Relaxed structures from a DFT study of these cases:
- a 2-atom Ni cluster on Ru(0001), with a quarter layer of O in hcp hollows (2×2)
- a single Ni adatom on Ru(0001), with a quarter layer of O in hcp hollows (2×2)
- a 3-atom Ni cluster on Ru(0001), with a quarter layer of O in hcp hollows (2×2)
- a 4-atom Ni cluster on Ru(0001), with a quarter layer of O in hcp hollows (2×2)
- a 5-atom Ni cluster on Ru(0001), with a quarter layer of O in hcp hollows (2×2)
- a 6-atom Ni cluster on Ru(0001), with a quarter layer of O in hcp hollows (2×2)

They can include metastable forms and reference structures, such as a clean host or a free molecule. Learned potentials proposed many of the starting structures, and made any amorphous part.

A slab (Ni6O4Ru64, net moment 7.2 μB), relaxed in r2SCAN+rVV10 with the first 32 atoms held:
74
Lattice="10.788 0 0 -5.394 9.3427 0 0 0 26" pbc="T T F"
Ru -0.004 1.56 2
Ru 2.693 1.56 2
Ru 5.39 1.56 2
Ru 8.087 1.56 2
Ru -1.353 3.896 2
Ru 1.344 3.896 2
Ru 4.041 3.896 2
Ru 6.738 3.896 2
Ru -2.701 6.231 2
Ru -0.004 6.231 2
Ru 2.693 6.231 2
Ru 5.39 6.231 2
Ru -4.05 8.567 2
Ru -1.353 8.567 2
Ru 1.344 8.567 2
Ru 4.041 8.567 2
Ru 1.344 0.781 4.126
Ru 4.041 0.781 4.126
Ru 6.738 0.781 4.126
Ru 9.435 0.781 4.126
Ru -0.004 3.117 4.126
Ru 2.693 3.117 4.126
Ru 5.39 3.117 4.126
Ru 8.087 3.117 4.126
Ru -1.353 5.453 4.126
Ru 1.344 5.453 4.126
Ru 4.041 5.453 4.126
Ru 6.738 5.453 4.126
Ru -2.701 7.788 4.126
Ru -0.004 7.788 4.126
Ru 2.693 7.788 4.126
Ru 5.39 7.788 4.126
Ru 8.087 1.534 6.244
Ru 0.006 1.554 6.216
Ru 5.379 1.554 6.216
Ru -1.33 3.908 6.244
Ru 6.715 3.909 6.244
Ru -2.701 6.243 6.216
Ru 2.693 6.231 6.212
Ru 2.693 1.534 6.264
Ru 1.33 3.914 6.261
Ru 4.055 3.914 6.262
Ru 0.005 6.21 6.262
Ru 5.381 6.21 6.263
Ru -4.027 8.579 6.264
Ru -1.375 8.58 6.263
Ru 1.368 8.569 6.262
Ru 4.018 8.57 6.261
Ru 2.692 3.115 8.275
Ru 8.086 3.117 8.317
Ru -0.006 7.789 8.275
Ru 5.391 7.79 8.275
Ru 1.429 0.732 8.365
Ru 3.957 0.733 8.365
Ru 6.793 0.721 8.373
Ru 9.381 0.722 8.373
Ru 0.02 3.194 8.373
Ru 5.365 3.194 8.373
Ru -1.274 5.435 8.373
Ru 1.278 5.414 8.405
Ru 4.107 5.414 8.405
Ru 6.659 5.436 8.374
Ru -2.701 7.885 8.365
Ru 2.693 7.865 8.405
O 0.056 1.525 9.607
O 5.33 1.526 9.608
O 2.692 6.231 9.559
O -2.702 6.3 9.608
Ni 8.088 0.305 10.379
Ni 6.893 2.426 10.414
Ni 9.282 2.426 10.415
Ni -0.266 4.522 10.379
Ni 5.655 4.521 10.379
Ni 8.088 4.496 10.414

A slab (Ni6O4Ru64, net moment 8.4 μB), relaxed in r2SCAN+rVV10 with the first 32 atoms held:
74
Lattice="10.788 0 0 -5.394 9.3427 0 0 0 26" pbc="T T F"
Ru -0.004 1.56 2
Ru 2.693 1.56 2
Ru 5.39 1.56 2
Ru 8.087 1.56 2
Ru -1.353 3.896 2
Ru 1.344 3.896 2
Ru 4.041 3.896 2
Ru 6.738 3.896 2
Ru -2.701 6.231 2
Ru -0.004 6.231 2
Ru 2.693 6.231 2
Ru 5.39 6.231 2
Ru -4.05 8.567 2
Ru -1.353 8.567 2
Ru 1.344 8.567 2
Ru 4.041 8.567 2
Ru 1.344 0.781 4.126
Ru 4.041 0.781 4.126
Ru 6.738 0.781 4.126
Ru 9.435 0.781 4.126
Ru -0.004 3.117 4.126
Ru 2.693 3.117 4.126
Ru 5.39 3.117 4.126
Ru 8.087 3.117 4.126
Ru -1.353 5.453 4.126
Ru 1.344 5.453 4.126
Ru 4.041 5.453 4.126
Ru 6.738 5.453 4.126
Ru -2.701 7.788 4.126
Ru -0.004 7.788 4.126
Ru 2.693 7.788 4.126
Ru 5.39 7.788 4.126
Ru 0.007 1.569 6.227
Ru 2.695 1.556 6.244
Ru 5.38 1.573 6.228
Ru 8.092 1.582 6.188
Ru -2.702 6.239 6.235
Ru 2.691 6.226 6.22
Ru 1.342 8.543 6.212
Ru 4.028 8.539 6.229
Ru -1.337 3.91 6.257
Ru 1.336 3.904 6.261
Ru 4.051 3.904 6.261
Ru 6.721 3.908 6.263
Ru -0.009 6.214 6.276
Ru 5.393 6.216 6.288
Ru -4.022 8.578 6.263
Ru -1.375 8.572 6.274
Ru 6.783 0.737 8.236
Ru 9.4 0.734 8.253
Ru 2.697 3.107 8.263
Ru 8.089 3.083 8.302
Ru 0.007 7.839 8.307
Ru 5.394 7.845 8.333
Ru 1.344 0.787 8.359
Ru 4.047 0.781 8.364
Ru 0.018 3.143 8.411
Ru 5.38 3.144 8.417
Ru -1.257 5.404 8.384
Ru 1.258 5.417 8.377
Ru 4.124 5.411 8.392
Ru 6.653 5.397 8.394
Ru 2.647 7.82 8.382
Ru -2.703 7.91 8.39
O -2.694 6.244 9.462
O 2.7 6.133 9.62
O 0.448 1.948 10.098
O 4.991 1.887 10.12
Ni 5.668 0.117 10.295
Ni 10.57 0.16 10.317
Ni 6.887 2.232 10.284
Ni 9.32 2.244 10.284
Ni 4.042 7.432 10.346
Ni 8.132 0.153 10.383

A slab (Ni6O4Ru64, net moment 7.8 μB), relaxed in r2SCAN+rVV10 with the first 32 atoms held:
74
Lattice="10.788 0 0 -5.394 9.3427 0 0 0 26" pbc="T T F"
Ru -0.004 1.56 2
Ru 2.693 1.56 2
Ru 5.39 1.56 2
Ru 8.087 1.56 2
Ru -1.353 3.896 2
Ru 1.344 3.896 2
Ru 4.041 3.896 2
Ru 6.738 3.896 2
Ru -2.701 6.231 2
Ru -0.004 6.231 2
Ru 2.693 6.231 2
Ru 5.39 6.231 2
Ru -4.05 8.567 2
Ru -1.353 8.567 2
Ru 1.344 8.567 2
Ru 4.041 8.567 2
Ru 1.344 0.781 4.126
Ru 4.041 0.781 4.126
Ru 6.738 0.781 4.126
Ru 9.435 0.781 4.126
Ru -0.004 3.117 4.126
Ru 2.693 3.117 4.126
Ru 5.39 3.117 4.126
Ru 8.087 3.117 4.126
Ru -1.353 5.453 4.126
Ru 1.344 5.453 4.126
Ru 4.041 5.453 4.126
Ru 6.738 5.453 4.126
Ru -2.701 7.788 4.126
Ru -0.004 7.788 4.126
Ru 2.693 7.788 4.126
Ru 5.39 7.788 4.126
Ru -0.004 1.574 6.219
Ru 5.39 1.558 6.22
Ru -2.699 6.219 6.224
Ru 2.691 6.219 6.224
Ru -4.027 8.582 6.237
Ru 4.019 8.582 6.237
Ru 2.703 1.536 6.255
Ru 8.077 1.536 6.256
Ru -1.33 3.913 6.261
Ru 1.322 3.914 6.261
Ru 4.063 3.901 6.256
Ru 6.717 3.901 6.256
Ru -0.004 6.207 6.268
Ru 5.39 6.198 6.254
Ru -1.365 8.585 6.265
Ru 1.357 8.585 6.266
Ru 2.689 3.118 8.265
Ru 8.09 3.118 8.265
Ru -0.005 7.785 8.283
Ru 5.39 7.771 8.277
Ru 3.963 0.729 8.413
Ru 6.816 0.73 8.413
Ru 1.419 0.763 8.373
Ru 9.36 0.763 8.374
Ru -0.004 3.226 8.357
Ru 5.39 3.192 8.364
Ru -1.275 5.411 8.373
Ru 1.267 5.411 8.373
Ru 4.122 5.387 8.38
Ru 6.657 5.388 8.38
Ru -2.685 7.854 8.372
Ru 2.676 7.854 8.372
O 5.389 1.587 9.526
O -0.004 1.667 9.601
O -2.717 6.159 9.624
O 2.708 6.159 9.624
Ni 4.177 7.122 10.423
Ni 6.606 7.125 10.426
Ni -2.99 9.184 10.418
Ni 2.991 9.18 10.421
Ni 5.394 9.274 10.388
Ni 5.383 7.985 12.192

A slab (Ni6O4Ru64, net moment 7.3 μB), relaxed in r2SCAN+rVV10 with the first 32 atoms held:
74
Lattice="10.788 0 0 -5.394 9.3427 0 0 0 26" pbc="T T F"
Ru -0.004 1.56 2
Ru 2.693 1.56 2
Ru 5.39 1.56 2
Ru 8.087 1.56 2
Ru -1.353 3.896 2
Ru 1.344 3.896 2
Ru 4.041 3.896 2
Ru 6.738 3.896 2
Ru -2.701 6.231 2
Ru -0.004 6.231 2
Ru 2.693 6.231 2
Ru 5.39 6.231 2
Ru -4.05 8.567 2
Ru -1.353 8.567 2
Ru 1.344 8.567 2
Ru 4.041 8.567 2
Ru 1.344 0.781 4.126
Ru 4.041 0.781 4.126
Ru 6.738 0.781 4.126
Ru 9.435 0.781 4.126
Ru -0.004 3.117 4.126
Ru 2.693 3.117 4.126
Ru 5.39 3.117 4.126
Ru 8.087 3.117 4.126
Ru -1.353 5.453 4.126
Ru 1.344 5.453 4.126
Ru 4.041 5.453 4.126
Ru 6.738 5.453 4.126
Ru -2.701 7.788 4.126
Ru -0.004 7.788 4.126
Ru 2.693 7.788 4.126
Ru 5.39 7.788 4.126
Ru -0.002 1.552 6.221
Ru 2.658 1.561 6.237
Ru 5.402 1.553 6.22
Ru 4.032 3.923 6.235
Ru 6.742 3.921 6.244
Ru -2.707 6.234 6.227
Ru 2.695 6.234 6.226
Ru -1.367 8.539 6.244
Ru 1.361 8.554 6.235
Ru 8.099 1.543 6.253
Ru -1.342 3.904 6.277
Ru 1.335 3.899 6.284
Ru -0.008 6.222 6.283
Ru 5.387 6.212 6.283
Ru -4.035 8.576 6.274
Ru 4.02 8.578 6.275
Ru 4.024 0.78 8.238
Ru 6.746 0.739 8.334
Ru 2.699 3.108 8.331
Ru 5.397 3.116 8.286
Ru 8.073 3.111 8.315
Ru 0.001 7.819 8.313
Ru 5.399 7.793 8.289
Ru 9.382 0.739 8.393
Ru 1.399 0.762 8.414
Ru -0.003 3.209 8.389
Ru -1.277 5.4 8.393
Ru 1.255 5.411 8.381
Ru 4.094 5.429 8.397
Ru 6.678 5.433 8.402
Ru -2.708 7.829 8.404
Ru 2.696 7.873 8.369
O 2.651 6.269 9.521
O -0.026 1.575 9.56
O -2.693 6.201 9.57
Ni -1.238 8.766 10.244
Ni 2.992 1.581 10.319
Ni 7.822 1.624 10.288
Ni 4.178 3.717 10.254
Ni 6.616 3.661 10.29
Ni 5.439 1.569 10.379
O 4.185 0.76 11.464

A slab (Ni6O4Ru64, net moment 2.7 μB), relaxed in RPBE with the first 32 atoms held:
74
Lattice="10.788 0 0 -5.394 9.3427 0 0 0 26" pbc="T T F"
Ru -0.004 1.56 2
Ru 2.693 1.56 2
Ru 5.39 1.56 2
Ru 8.087 1.56 2
Ru -1.353 3.896 2
Ru 1.344 3.896 2
Ru 4.041 3.896 2
Ru 6.738 3.896 2
Ru -2.701 6.231 2
Ru -0.004 6.231 2
Ru 2.693 6.231 2
Ru 5.39 6.231 2
Ru -4.05 8.567 2
Ru -1.353 8.567 2
Ru 1.344 8.567 2
Ru 4.041 8.567 2
Ru 1.344 0.781 4.126
Ru 4.041 0.781 4.126
Ru 6.738 0.781 4.126
Ru 9.435 0.781 4.126
Ru -0.004 3.117 4.126
Ru 2.693 3.117 4.126
Ru 5.39 3.117 4.126
Ru 8.087 3.117 4.126
Ru -1.353 5.453 4.126
Ru 1.344 5.453 4.126
Ru 4.041 5.453 4.126
Ru 6.738 5.453 4.126
Ru -2.701 7.788 4.126
Ru -0.004 7.788 4.126
Ru 2.693 7.788 4.126
Ru 5.39 7.788 4.126
Ru 2.693 6.231 6.247
Ru 2.693 1.541 6.311
Ru 8.087 1.542 6.307
Ru 0.005 1.555 6.256
Ru 5.381 1.555 6.256
Ru -1.338 3.904 6.307
Ru 1.333 3.913 6.319
Ru 4.053 3.913 6.319
Ru 6.723 3.904 6.307
Ru -2.701 6.242 6.256
Ru 0.005 6.213 6.319
Ru 5.38 6.213 6.319
Ru -4.033 8.576 6.311
Ru -1.369 8.576 6.311
Ru 1.365 8.568 6.319
Ru 4.021 8.568 6.319
Ru 1.418 0.739 8.443
Ru 3.968 0.739 8.443
Ru 2.693 3.113 8.367
Ru 8.087 3.117 8.414
Ru -0.007 7.79 8.367
Ru 5.393 7.79 8.367
Ru -2.701 7.873 8.443
Ru 6.781 0.73 8.476
Ru 9.392 0.73 8.476
Ru 0.019 3.18 8.476
Ru 5.366 3.18 8.476
Ru -1.286 5.441 8.476
Ru 1.289 5.42 8.509
Ru 4.097 5.42 8.509
Ru 6.672 5.441 8.476
Ru 2.693 7.853 8.508
O 2.693 6.231 9.717
O 0.071 1.516 9.762
O 5.315 1.516 9.762
O -2.701 6.318 9.762
Ni 8.087 0.244 10.514
Ni -0.213 4.553 10.514
Ni 5.598 4.553 10.514
Ni 6.881 2.421 10.575
Ni 9.293 2.421 10.575
Ni 8.087 4.509 10.575

A slab (Ni6O4Ru64, net moment 3.8 μB), relaxed in RPBE with the first 32 atoms held:
74
Lattice="10.788 0 0 -5.394 9.3427 0 0 0 26" pbc="T T F"
Ru -0.004 1.56 2
Ru 2.693 1.56 2
Ru 5.39 1.56 2
Ru 8.087 1.56 2
Ru -1.353 3.896 2
Ru 1.344 3.896 2
Ru 4.041 3.896 2
Ru 6.738 3.896 2
Ru -2.701 6.231 2
Ru -0.004 6.231 2
Ru 2.693 6.231 2
Ru 5.39 6.231 2
Ru -4.05 8.567 2
Ru -1.353 8.567 2
Ru 1.344 8.567 2
Ru 4.041 8.567 2
Ru 1.344 0.781 4.126
Ru 4.041 0.781 4.126
Ru 6.738 0.781 4.126
Ru 9.435 0.781 4.126
Ru -0.004 3.117 4.126
Ru 2.693 3.117 4.126
Ru 5.39 3.117 4.126
Ru 8.087 3.117 4.126
Ru -1.353 5.453 4.126
Ru 1.344 5.453 4.126
Ru 4.041 5.453 4.126
Ru 6.738 5.453 4.126
Ru -2.701 7.788 4.126
Ru -0.004 7.788 4.126
Ru 2.693 7.788 4.126
Ru 5.39 7.788 4.126
Ru 2.701 1.538 6.314
Ru 8.078 1.538 6.313
Ru -0.004 1.571 6.259
Ru 5.389 1.561 6.251
Ru -1.335 3.91 6.309
Ru 1.327 3.91 6.309
Ru 4.061 3.9 6.312
Ru 6.719 3.899 6.311
Ru -2.7 6.221 6.262
Ru -0.004 6.215 6.318
Ru 2.692 6.221 6.262
Ru 5.39 6.207 6.311
Ru -4.032 8.578 6.299
Ru -1.362 8.583 6.326
Ru 1.354 8.583 6.326
Ru 4.023 8.578 6.298
Ru 2.69 3.121 8.357
Ru 8.09 3.121 8.356
Ru -0.004 3.208 8.438
Ru -0.004 7.784 8.379
Ru 5.389 7.778 8.376
Ru 3.975 0.741 8.518
Ru 6.805 0.741 8.518
Ru 1.409 0.769 8.477
Ru 9.371 0.769 8.475
Ru 5.39 3.185 8.458
Ru -1.287 5.416 8.455
Ru 1.28 5.417 8.455
Ru 4.107 5.397 8.478
Ru 6.674 5.396 8.476
Ru -2.684 7.84 8.483
Ru 2.677 7.84 8.483
O 5.389 1.601 9.685
O -0.004 1.671 9.757
O -2.707 6.141 9.792
O 2.702 6.144 9.794
Ni -2.919 9.228 10.531
Ni 2.895 9.236 10.522
Ni 4.169 7.122 10.597
Ni 6.608 7.111 10.587
Ni 5.383 9.254 10.568
Ni 5.412 7.906 12.43
